Relaxed structures: Im-3m Ta(110) on Pm-3m LaAlO3(110)

8 cells of Ta(110) on 3 of LaAlO3(110), with [001] along [1-11]; the film is strained by −0.8% and −0.8% in the plane and +0.9% along its normal. The learned potential PET-MAD placed the film on the substrate, for up to three pairs of terminations. DFT then relaxed up to 6 Å on each side of the interface, with the rest of the substrate held and the rest of the film rigid, and the same atoms of each slab alone.

The strained slab of Im-3m Ta(110) alone (Ta40), relaxed in r2SCAN+rVV10:
40
Lattice="3.7748 5.3384 0 -7.5497 5.3384 0 0 0 22.4" pbc="T T F"
Ta -1.508 2.747 6.616
Ta 1.323 2.747 6.616
Ta -5.283 5.416 6.616
Ta -2.452 5.416 6.616
Ta 0.379 5.416 6.616
Ta 3.211 5.416 6.616
Ta -3.395 8.085 6.616
Ta -0.564 8.085 6.616
Ta 0.38 1.412 8.866
Ta -3.395 4.081 8.866
Ta -0.564 4.081 8.866
Ta 2.267 4.081 8.866
Ta -4.339 6.75 8.866
Ta -1.508 6.75 8.866
Ta 1.324 6.75 8.866
Ta -2.451 9.419 8.866
Ta -1.507 2.746 11.201
Ta 1.324 2.747 11.201
Ta -5.282 5.416 11.201
Ta -2.451 5.416 11.201
Ta 0.38 5.416 11.201
Ta 3.211 5.416 11.201
Ta -3.395 8.085 11.201
Ta -0.564 8.085 11.201
Ta 0.38 1.411 13.581
Ta -3.395 4.08 13.581
Ta -0.564 4.08 13.581
Ta 2.267 4.08 13.581
Ta -4.338 6.75 13.581
Ta -1.507 6.75 13.581
Ta 1.324 6.75 13.581
Ta -2.451 9.419 13.581
Ta -1.507 2.744 15.807
Ta 1.324 2.744 15.807
Ta -5.282 5.413 15.807
Ta -2.451 5.413 15.807
Ta 0.38 5.413 15.807
Ta 3.212 5.413 15.807
Ta -3.394 8.083 15.807
Ta -0.563 8.083 15.807
